Relaxed surfaces of ZrCuMg2 (P4/nmm)

Miller indices refer to the conventional cell with roughly a = 3.1 Å, c = 15.2 Å. A slab's termination, or an adsorbate's site, needn't be the most stable one. Unless it was free, the lattice is the bulk crystal's, which may come from another functional.

A (001) slab (2 Cu, 4 Mg and 2 Zr atoms), relaxed in r2SCAN:
8
Lattice="3.2006 0 0 0 3.2006 0 0 0 28.0953" pbc="T T F"
Mg 2.4 2.4 7.424
Mg 0.8 0.8 9.671
Cu 2.4 2.4 11.234
Zr 0.8 0.8 12.944
Zr 2.4 2.4 15.152
Cu 0.8 0.8 16.861
Mg 2.4 2.4 18.424
Mg 0.8 0.8 20.671
